Relaxed structures from a DFT study of the Σ3 (110) twist grain boundary in rock-salt TiN

They can include metastable forms and reference structures, such as a clean host or a free molecule. Learned potentials proposed many of the starting structures, and made any amorphous part.

One form of the boundary (53 N and 53 Ti atoms), relaxed in r2SCAN:
106
Lattice="5.1833 0 -0.0002 0 7.3304 -0.0009 -2.6037 -0.0859 28.0709" pbc="T T T"
N 0 0 0
Ti 3.473 1.229 0.003
N 1.73 2.436 0.008
Ti 0 3.665 0
Ti 1.709 6.097 -0.003
N 2.598 0.004 1.497
Ti 0.869 1.208 1.502
N 4.322 2.443 1.468
Ti 2.607 3.675 1.498
N 0.86 4.898 1.495
Ti 4.287 6.1 1.511
Ti 3.494 1.268 3.004
N 1.725 2.44 2.998
Ti -0.035 3.656 2.956
N 3.451 4.894 2.998
N 0.003 7.316 3.002
Ti 1.732 6.101 3.072
Ti 2.533 3.653 4.382
Ti 4.379 6.164 4.424
N 2.608 0.019 4.462
N 4.324 2.444 4.52
N 0.853 4.877 4.499
Ti 0.873 1.232 4.557
N -0.149 0.038 5.878
Ti 0.068 3.657 5.852
Ti 3.287 0.997 6.01
N 1.752 2.491 5.957
N 4.337 4.797 7.324
Ti 0.695 6.282 7.278
Ti 2.656 3.628 7.43
N 2.439 7.25 7.41
Ti 3.461 6.052 8.722
N 3.44 2.408 8.784
N 1.727 4.844 8.767
N 0.011 7.264 8.826
Ti 1.781 1.124 8.865
Ti -0.065 3.637 8.905
Ti -0.869 1.188 10.205
N 2.591 -0.029 10.281
N 0.854 2.389 10.29
Ti 2.55 3.63 10.319
N -0.873 4.844 10.289
Ti 0.896 6.018 10.286
Ti 1.694 1.19 11.803
N 3.446 2.391 11.792
Ti 0.004 3.603 11.795
N 1.722 4.844 11.818
Ti 3.46 6.08 11.775
N 0 7.278 11.781
Ti -0.873 1.164 13.285
N 0.853 2.4 13.292
Ti 2.582 3.634 13.283
N -0.871 4.846 13.286
Ti 0.868 6.058 13.301
N 2.585 7.284 13.282
N -0.007 -0.043 14.789
Ti 1.711 1.183 14.77
N 3.45 2.395 14.785
Ti -0.003 3.607 14.788
N 1.726 4.841 14.779
Ti 3.452 6.077 14.786
N 2.579 -0.038 16.289
Ti -0.881 1.161 16.296
N 0.856 2.396 16.252
Ti 2.575 3.638 16.275
N -0.868 4.85 16.279
Ti 0.884 6.051 16.268
Ti 1.682 1.223 17.785
N 3.451 2.397 17.782
Ti 0.028 3.611 17.752
N 1.724 4.852 17.781
N -0.012 7.27 17.789
Ti 3.447 6.053 17.866
N 2.567 -0.024 19.245
Ti 2.644 3.604 19.166
Ti 0.797 6.117 19.206
Ti -0.883 1.189 19.349
N 0.851 2.397 19.303
N -0.861 4.833 19.287
Ti -0.078 3.613 20.641
N 0.139 -0.009 20.66
N -1.758 2.444 20.746
Ti 1.884 0.959 20.793
N 0.826 4.75 22.114
Ti -0.709 6.244 22.06
Ti 2.511 3.584 22.219
N 2.728 7.203 22.193
Ti 1.705 6.009 23.514
Ti -1.801 1.077 23.647
N 1.725 2.364 23.572
N -1.746 4.797 23.551
N -0.03 7.221 23.608
Ti 0.046 3.588 23.689
Ti 0.846 1.14 24.998
N 2.575 -0.075 25.069
N -0.872 2.347 25.073
Ti 2.614 3.585 25.114
N 0.853 4.8 25.073
Ti -0.916 5.973 25.066
Ti -1.708 1.141 26.56
N 1.719 2.343 26.576
Ti -0.029 3.566 26.573
N -1.744 4.798 26.603
Ti 1.709 6.033 26.569
N -0.02 7.237 26.574
N 0.849 4.805 28.063

One form of the boundary (53 N and 53 Ti atoms), relaxed in r2SCAN:
106
Lattice="5.1833 0 0.0001 0 7.3304 -0.0012 -2.5899 2.4478 28.4814" pbc="T T T"
Ti 0 0 0
N 3.456 1.227 0.01
N 0 3.665 0
Ti 3.463 4.894 0.016
N 0.864 1.227 1.503
Ti 4.317 2.446 1.528
N 2.592 3.66 1.497
Ti 0.88 4.878 1.485
N 4.321 6.108 1.467
Ti 2.578 7.335 1.492
N 3.452 1.215 2.999
N 0.004 3.672 2.998
Ti 3.481 4.926 2.989
N 1.73 6.107 2.976
Ti -0.024 7.287 2.981
Ti 1.73 2.447 3.079
Ti 0.834 4.833 4.432
Ti 2.625 7.383 4.431
N 0.846 1.181 4.477
Ti 4.321 2.445 4.496
N 2.61 3.703 4.48
N 4.32 6.109 4.568
N 3.552 1.126 5.906
N -0.095 3.759 5.909
Ti 3.424 4.773 5.893
Ti 0.034 7.444 5.892
Ti 2.623 1.111 7.597
Ti 0.837 3.781 7.597
N 2.501 4.794 7.587
N 0.96 7.426 7.585
N 1.729 2.445 8.927
N 0.021 4.849 9.012
Ti 1.73 6.111 8.995
N 3.439 7.371 9.013
Ti 0.035 1.173 9.061
Ti 3.425 3.717 9.063
Ti -0.862 6.113 10.406
Ti 2.569 1.264 10.501
N -0.862 2.444 10.517
Ti 0.888 3.626 10.504
N 2.598 4.882 10.494
N 0.862 7.338 10.496
Ti -0.021 1.214 12.009
N 1.73 2.445 12.023
Ti 3.478 3.679 12.003
N 0.001 4.893 11.994
Ti 1.732 6.105 11.978
N 3.456 7.326 11.993
Ti 2.586 1.234 13.493
N -0.862 2.443 13.496
Ti 0.873 3.656 13.502
N 2.592 4.891 13.486
Ti -0.864 6.105 13.511
N 0.866 7.325 13.479
N 1.728 2.448 15.002
Ti 3.458 3.669 14.971
N 0.003 4.882 14.995
Ti 1.721 6.117 14.98
N 3.456 7.33 14.986
Ti 0.008 8.539 14.989
N -0.862 2.447 16.489
Ti 0.863 3.668 16.504
N 2.593 4.88 16.488
Ti -0.883 6.095 16.479
N 0.864 7.329 16.459
Ti 2.616 8.559 16.473
N 1.732 2.435 17.986
N -0.003 4.891 17.988
Ti 1.706 6.148 17.978
N 3.457 7.329 17.965
Ti 0.025 8.51 17.981
Ti 3.457 3.661 18.076
Ti -0.83 6.056 19.419
Ti 2.559 8.6 19.421
N -0.844 2.402 19.469
Ti 0.865 3.662 19.487
N 2.573 4.925 19.47
N 0.865 7.328 19.554
N 1.634 2.347 20.897
N 0.094 4.98 20.895
Ti 1.757 5.993 20.885
Ti -0.029 8.663 20.885
Ti 2.56 2.329 22.59
Ti -0.83 5.001 22.589
N 2.689 6.014 22.573
N -0.958 8.648 22.575
N -1.726 3.664 23.914
N -0.016 6.071 24.002
Ti -1.726 7.329 23.985
N 1.749 8.592 24.005
Ti -0.03 2.39 24.05
Ti 1.76 4.94 24.05
Ti 0.864 7.326 25.403
Ti 2.619 2.486 25.501
N 0.865 3.666 25.506
Ti -0.887 4.847 25.493
N 2.591 6.101 25.484
N -0.858 8.558 25.483
Ti 0.016 2.439 26.99
N -1.726 3.665 27.015
Ti 1.714 4.895 26.997
N 0.002 6.113 26.985
Ti -1.723 7.327 26.954
N 1.731 8.546 26.979
Ti -0.868 4.88 28.466
N -0.862 8.546 28.472

One form of the boundary (100 N and 100 Ti atoms), relaxed in r2SCAN:
200
Lattice="5.1833 7.3304 0.0006 -5.1833 7.3304 0.0008 -1.7371 0.184 26.5708" pbc="T T T"
N 0.428 2.445 0.737
Ti -1.297 3.669 0.728
N -1.296 7.324 0.747
Ti 2.156 8.545 0.745
N 0.431 9.779 0.745
Ti -1.302 11.002 0.733
Ti 0.439 13.437 0.739
N -3.021 4.887 0.757
N 2.161 4.89 0.754
Ti 0.452 6.11 0.756
N 3.884 7.326 0.752
Ti -3.032 8.551 0.764
Ti -0.424 1.245 2.234
Ti 1.271 3.638 2.236
N -0.424 4.886 2.248
N -3.89 7.331 2.22
N 1.296 7.328 2.218
Ti -0.433 8.565 2.223
N 3.02 9.776 2.236
N -0.431 12.22 2.248
Ti -2.143 6.104 2.252
Ti 3.034 6.099 2.252
N -2.162 9.783 2.25
Ti 1.282 10.993 2.262
N 0.435 2.441 3.748
N 2.162 4.873 3.748
N -1.298 7.331 3.742
N 3.889 7.334 3.738
Ti 2.11 8.53 3.722
N 0.412 9.776 3.75
Ti 0.457 13.486 3.743
Ti -1.285 3.66 3.82
N -3.02 4.874 3.751
Ti 0.449 6.154 3.753
Ti -3.047 8.529 3.751
Ti -1.284 10.988 3.829
Ti -0.494 1.205 5.133
Ti -0.461 8.547 5.109
Ti 1.366 3.709 5.161
N -0.407 4.903 5.209
Ti -2.209 6.016 5.218
N -2.16 9.755 5.239
N 3.004 9.755 5.236
Ti 1.343 11.032 5.191
N -0.418 12.248 5.214
Ti 3.016 6.155 5.299
N -3.868 7.332 5.296
N 1.289 7.327 5.26
N -3.163 4.944 6.594
N 2.023 4.941 6.607
Ti 2.191 8.573 6.62
Ti 0.358 5.889 6.718
N 3.896 7.421 6.714
Ti -2.974 8.574 6.688
Ti 0.277 13.273 6.717
Ti -2.315 3.938 8.055
N -0.567 4.938 8.148
N -2.077 7.533 8.11
N -3.887 9.802 8.071
N 1.342 9.813 8.065
Ti -2.303 11.262 8.062
Ti -0.398 1.295 8.18
Ti -0.351 8.67 8.226
N -0.577 12.253 8.17
N -1.297 2.539 9.51
Ti 0.419 3.75 9.477
Ti -1.305 6.272 9.467
N -4.791 7.442 9.543
Ti -3.044 8.593 9.55
N -1.294 9.883 9.533
Ti 0.456 11.088 9.481
N -3.015 4.952 9.569
N 2.169 4.956 9.565
N 0.419 7.45 9.563
Ti -1.253 13.471 9.597
Ti 2.115 8.669 9.669
Ti -2.114 3.724 11.022
N -0.439 4.98 11.027
Ti -3.895 6.205 10.955
Ti 1.284 6.201 10.964
N 3.014 7.41 11.039
N -3.903 9.87 11.044
Ti -2.131 11.041 11.04
N -0.439 12.328 11.029
Ti -0.473 1.331 11.078
N -2.161 7.412 11.05
Ti -0.471 8.671 11.093
N 1.298 9.879 11.053
Ti 0.431 3.773 12.538
N -3.019 4.975 12.525
N 2.152 4.978 12.526
Ti -1.306 6.198 12.529
N -4.752 7.415 12.526
N 0.427 7.414 12.542
Ti -3.026 8.649 12.52
Ti 2.158 8.627 12.54
Ti 0.426 11.11 12.526
Ti -1.334 13.549 12.532
N -1.298 2.538 12.574
N -1.3 9.868 12.58
Ti -0.404 1.299 14.039
Ti -2.164 3.737 14.045
N -0.438 4.979 13.99
Ti -3.896 6.22 14.031
N -2.165 7.433 14.029
N 3.014 7.432 14.045
Ti -0.432 8.649 14.042
N -3.889 9.869 14.045
N 1.281 9.872 14.046
Ti -2.169 11.074 14.033
N -0.44 12.309 13.997
Ti 1.288 6.198 14.051
N -1.299 2.519 15.541
Ti 0.393 3.806 15.531
N -3.036 4.968 15.517
N 2.166 4.977 15.527
Ti -1.266 6.176 15.477
N -4.751 7.437 15.531
N 0.423 7.435 15.521
N -1.299 9.867 15.543
Ti 0.376 11.123 15.549
Ti -1.265 13.516 15.493
Ti -3.021 8.646 15.607
Ti 2.157 8.642 15.616
Ti -3.853 6.178 16.901
Ti -0.484 1.376 16.974
N -0.444 4.964 17.038
Ti 1.306 6.254 17.021
N -2.156 7.397 17.008
N 3.053 7.405 17.027
N -3.907 9.891 17.006
N 1.277 9.896 17.002
Ti -2.194 3.759 17.09
Ti -0.433 8.575 17.103
Ti -2.156 11.097 17.094
N -0.441 12.308 17.061
Ti -1.386 6.177 18.345
N -1.16 2.594 18.401
N -1.17 9.91 18.423
Ti -1.34 13.552 18.391
Ti 0.565 3.585 18.509
N -3.079 5.034 18.506
N 2.15 5.045 18.5
N 0.339 7.314 18.461
Ti 0.577 10.909 18.516
Ti -2.014 1.574 19.854
Ti 1.236 6.273 19.883
N -5.634 7.426 19.856
Ti -2.095 8.958 19.853
Ti -3.929 6.274 19.95
N -3.761 9.906 19.964
N 1.425 9.903 19.976
N -4.741 5.092 21.334
N 0.422 5.092 21.331
N -3.026 7.52 21.31
N 2.13 7.515 21.274
Ti -4.754 8.692 21.272
N -1.319 2.599 21.357
Ti -3.081 3.815 21.38
Ti 0.471 8.832 21.353
N -1.331 9.944 21.361
Ti -3.103 11.138 21.41
Ti -1.244 13.642 21.438
Ti -1.277 6.3 21.462
Ti -0.454 3.859 22.742
Ti -2.195 1.361 22.828
N -2.149 5.071 22.821
Ti -3.848 6.317 22.849
Ti 1.31 6.318 22.82
N -5.627 7.513 22.833
N -0.44 7.516 22.829
Ti -2.186 8.693 22.818
N -3.899 9.974 22.823
N 1.283 9.973 22.82
Ti -0.452 11.187 22.751
N -2.173 12.406 22.823
N -1.307 2.627 24.323
Ti -3.02 3.854 24.309
N -4.757 5.071 24.335
N 0.424 5.064 24.32
Ti -1.305 6.282 24.348
Ti -4.772 8.748 24.318
Ti 0.405 8.743 24.319
N -1.314 9.961 24.322
Ti -3.009 11.209 24.335
Ti -1.313 13.602 24.337
N -3.033 7.52 24.352
N 2.152 7.516 24.351
Ti -2.177 1.41 25.832
Ti -0.435 3.845 25.838
N -2.168 5.068 25.826
Ti -3.894 6.302 25.825
Ti 1.294 6.296 25.806
N -5.621 7.521 25.818
N -0.442 7.523 25.824
Ti -2.189 8.737 25.815
N -3.899 9.957 25.816
N 1.284 9.96 25.814
Ti -0.44 11.178 25.842
N -2.165 12.402 25.833

One form of the boundary (50 N and 50 Ti atoms), relaxed in r2SCAN:
100
Lattice="5.1833 0 -0.0005 0 7.3304 -0.0012 -1.6932 -1.0203 26.9523" pbc="T T T"
N 2.592 0 0
Ti 0.862 1.208 -0.002
Ti 2.592 3.665 0
N 0.866 4.895 0.011
Ti 4.319 6.118 0.002
N 0 -0.006 1.498
Ti 3.473 1.232 1.491
N 1.728 2.442 1.495
Ti -0.022 3.654 1.459
N 3.455 4.894 1.498
Ti 1.72 6.098 1.498
N 2.592 0.005 3.008
Ti 0.858 1.216 3.018
N 4.32 2.434 2.982
Ti 2.595 3.654 3.016
N 0.862 4.888 2.983
Ti 4.319 6.127 3.022
Ti 0.041 3.67 4.37
Ti 3.431 1.202 4.458
N 1.735 2.434 4.479
N 3.439 4.872 4.497
N 0.005 0.02 4.554
Ti 1.713 6.115 4.578
Ti 0.974 1.209 5.919
Ti 2.504 3.766 5.922
Ti 4.268 5.972 5.93
N 2.617 0.01 6.028
N 0.807 4.833 5.979
N 3.551 4.616 7.352
Ti 0.081 3.736 7.531
N 0.047 1.75 7.551
Ti 3.48 0.924 7.682
Ti 2.74 5.439 8.983
N 4.275 6.89 8.985
N 2.517 1.831 9.067
N 1.006 4.446 9.057
Ti 0.744 0.771 9.15
Ti 1.759 3.114 10.425
Ti 0.002 5.597 10.41
Ti 3.434 0.747 10.528
N 3.46 4.406 10.473
N 1.739 6.799 10.469
N 0.038 1.896 10.556
Ti 4.338 3.174 11.89
Ti 0.911 0.684 12.041
N 2.601 1.952 11.998
N 0.88 4.378 11.963
Ti 2.551 5.623 11.964
N 4.329 6.805 11.983
Ti 3.492 0.721 13.475
N 0.012 1.945 13.493
Ti 1.744 3.153 13.476
N 3.475 4.36 13.459
Ti -0.004 5.585 13.477
N 1.744 6.818 13.475
Ti 2.576 5.622 14.911
N -0.841 -0.499 14.969
Ti 0.937 0.682 14.988
N 2.607 1.927 14.989
N 0.887 4.353 14.954
Ti -0.85 3.131 15.062
N 3.449 4.409 16.396
Ti 0.054 5.558 16.424
N 1.749 -0.493 16.483
Ti 3.486 0.709 16.542
N 0.028 1.9 16.479
Ti 1.729 3.191 16.527
Ti 2.744 5.535 17.802
N 2.482 1.86 17.895
N 0.971 4.474 17.885
N -0.787 -0.585 17.967
Ti 0.747 0.867 17.969
Ti 0.008 5.381 19.27
Ti 3.407 2.57 19.421
N 3.441 4.555 19.401
N -0.063 1.69 19.6
N 0.871 6.296 20.924
Ti -0.78 0.334 21.022
N 2.681 1.473 20.973
Ti 0.984 2.54 21.03
Ti 2.513 5.096 21.033
Ti 1.774 0.19 22.374
N 3.483 6.286 22.398
N 0.049 1.433 22.455
N 1.753 3.871 22.473
Ti 0.057 5.104 22.494
Ti 3.447 2.635 22.582
Ti -0.832 0.178 23.93
Ti 0.893 2.652 23.936
Ti 2.629 5.089 23.934
N 0.896 6.301 23.944
N 2.626 1.418 23.969
N -0.833 3.872 23.97
Ti 1.768 0.208 25.454
N 0.033 1.412 25.454
Ti 3.509 2.651 25.493
N 1.76 3.863 25.457
Ti 0.015 5.073 25.461
N 3.488 6.311 25.454
N 2.621 1.41 26.941

The cleaved cell (10 N and 10 Ti atoms), relaxed in r2SCAN:
20
Lattice="3.4556 -2.4434 0 1.7278 2.4434 0 0 0 27.963" pbc="T T F"
N 4.318 -1.219 7.294
Ti 2.59 0.003 7.423
Ti 3.454 -2.44 8.65
N 1.726 -1.219 8.727
Ti 2.59 0.003 10.221
N 4.318 -1.219 10.252
N 1.726 -1.219 11.735
Ti 3.454 -2.44 11.755
N 4.318 -1.219 13.228
Ti 2.59 0.003 13.26
Ti 3.454 -2.44 14.703
N 1.726 -1.219 14.735
N 4.318 -1.219 16.228
Ti 2.59 0.003 16.208
Ti 3.454 -2.44 17.742
N 1.726 -1.219 17.711
N 4.318 -1.219 19.236
Ti 2.59 0.003 19.313
Ti 3.454 -2.44 20.54
N 1.726 -1.219 20.67
